Relaxed structures: Zn0.4375Cd0.5625S/Zn0.875Mg0.125S on Zn0.375Mg0.625S(001)

Each layer is strained to the substrate's lattice, and an alloy is one quasirandom cell.

Bulk Zn0.4375Cd0.5625S, strained in its (001) plane (9 Cd, 16 S and 7 Zn atoms), relaxed in r2SCAN+rVV10:
32
Lattice="7.8404 0 0 0 7.8404 0 0 0 11.5507" pbc="T T T"
Zn 0.046 0.042 0.648
Cd 3.875 0.04 0.667
Zn 0.042 3.875 0.655
Cd 3.872 3.866 0.655
S 5.998 -0.001 1.989
S 5.996 3.918 2.012
S 1.841 0.119 2.131
S 1.834 3.794 2.154
Zn 1.899 1.94 3.571
Cd 5.938 1.944 3.58
Cd 1.896 5.89 3.567
Cd 5.946 5.894 3.573
S 3.797 1.957 4.914
S 0.126 1.845 5.081
S 3.921 5.876 5.058
S 0.002 6.005 5.226
Cd 3.874 0.046 6.577
Zn 0.048 0.051 6.579
Cd 0.035 3.88 6.551
Cd 3.859 3.868 6.569
S 6.004 0.132 7.946
S 1.835 0.003 8.086
S 5.882 3.808 8.057
S 1.93 3.924 8.192
Zn 1.901 1.94 9.423
Zn 5.947 1.941 9.415
Zn 1.898 5.906 9.431
Cd 5.967 5.92 9.421
S 3.925 1.937 10.587
S 3.812 5.887 10.716
S 0.005 1.957 10.824
S 0.134 5.881 10.961

Bulk Zn0.875Mg0.125S, strained in its (001) plane (2 Mg, 16 S and 14 Zn atoms), relaxed in r2SCAN+rVV10:
32
Lattice="7.8404 0 0 0 7.8404 0 0 0 10.4493" pbc="T T T"
Zn 0.015 0.01 0.675
Zn 3.91 0.006 0.672
Zn 0.008 3.91 0.674
Mg 3.897 3.904 0.664
S 1.962 0.007 1.985
S 5.882 0 1.965
S 1.9 3.915 2.028
S 5.929 3.919 2.003
Zn 1.949 1.952 3.286
Zn 5.891 1.953 3.28
Zn 1.948 5.889 3.289
Zn 5.891 5.887 3.283
S 0.005 1.955 4.571
S 3.915 1.962 4.555
S 3.921 5.88 4.572
S 7.839 5.885 4.589
Zn 0.008 0.011 5.857
Zn 3.911 0.012 5.854
Zn 0.007 3.909 5.863
Zn 3.913 3.909 5.861
S 5.885 0.061 7.115
S 5.881 3.871 7.14
S 1.96 3.918 7.178
S 1.953 7.838 7.159
Zn 1.95 1.945 8.469
Zn 5.89 1.952 8.469
Zn 1.954 5.891 8.471
Mg 5.898 5.903 8.478
S 3.919 1.897 9.747
S 0.001 1.959 9.796
S 0.063 5.881 9.845
S 3.868 5.933 9.796

A superlattice of the two layers (14 Cd, 3 Mg, 48 S and 31 Zn atoms), relaxed in r2SCAN:
96
Lattice="7.8404 0 0 0 7.8404 0 0 0 33" pbc="T T T"
Zn 0.013 0.01 0.7
Cd 3.889 0.011 0.694
Zn 0.007 3.895 0.701
Cd 3.883 3.903 0.744
S 1.841 0.095 2.147
S 5.997 3.924 2.097
S 5.984 7.834 2.057
S 1.816 3.811 2.189
Zn 1.899 1.931 3.582
Cd 5.935 1.939 3.646
Cd 1.899 5.892 3.621
Cd 5.945 5.899 3.65
S 3.784 1.955 4.953
S 0.138 1.84 5.117
S 3.915 5.874 5.117
S 0.011 6.002 5.282
Cd 3.873 0.048 6.625
Zn 0.052 0.052 6.623
Cd 0.037 3.87 6.591
Cd 3.854 3.86 6.618
S 6.007 0.137 7.985
S 1.836 0.005 8.13
S 5.884 3.811 8.1
S 1.929 3.925 8.24
Zn 1.905 1.94 9.465
Zn 5.951 1.944 9.456
Zn 1.903 5.91 9.475
Cd 5.973 5.925 9.464
S 3.928 1.922 10.624
S 3.816 5.905 10.759
S 0.01 1.958 10.862
S 0.14 5.885 11.007
Zn 0.048 0.049 12.237
Zn 0.05 3.872 12.243
Cd 3.87 3.865 12.215
Cd 3.863 0.046 12.283
S 6.003 0.01 13.581
S 5.987 3.911 13.575
S 1.825 0.138 13.746
S 1.854 3.781 13.739
Cd 1.908 5.882 15.132
Cd 5.942 5.884 15.13
Zn 1.9 1.955 15.204
Cd 5.928 1.956 15.163
S 3.814 1.9 16.549
S 3.928 5.935 16.633
S 0.094 1.971 16.689
S 0.001 5.877 16.772
Zn 3.905 0.014 17.944
Mg 3.904 3.898 17.933
Zn 0.015 0.021 17.996
Zn 0.015 3.908 18.017
S 1.974 0.001 19.287
S 5.867 0.022 19.256
S 1.928 3.923 19.333
S 5.914 3.905 19.302
Zn 1.957 1.952 20.583
Zn 5.885 1.953 20.591
Zn 1.957 5.891 20.594
Zn 5.885 5.892 20.557
S 0.008 1.955 21.867
S 3.913 1.961 21.859
S 3.929 5.882 21.867
S 7.833 5.886 21.875
Zn 0.007 0.009 23.154
Zn 3.913 0.01 23.15
Zn 0.007 3.912 23.157
Zn 3.914 3.912 23.154
S 5.882 0.055 24.408
S 5.877 3.868 24.427
S 1.958 7.838 24.448
S 1.964 3.921 24.465
Zn 1.962 1.948 25.754
Zn 5.88 1.95 25.754
Zn 1.962 5.89 25.756
Mg 5.876 5.894 25.757
S 3.921 1.905 27.052
S 0 1.957 27.052
S 0.053 5.882 27.091
S 3.866 5.928 27.096
Zn 0.009 0.006 28.366
Zn 3.91 0.005 28.422
Zn 0.008 3.912 28.357
Mg 3.909 3.908 28.43
S 1.93 0.006 29.695
S 1.869 3.912 29.732
S 5.969 3.928 29.72
S 5.911 7.831 29.685
Zn 1.897 1.952 30.995
Zn 5.943 1.953 30.977
Zn 1.9 5.885 30.989
Zn 5.95 5.884 31.019
S 3.922 1.972 32.141
S 3.911 5.864 32.169
S 7.838 1.948 32.371
S 0.023 5.88 32.403
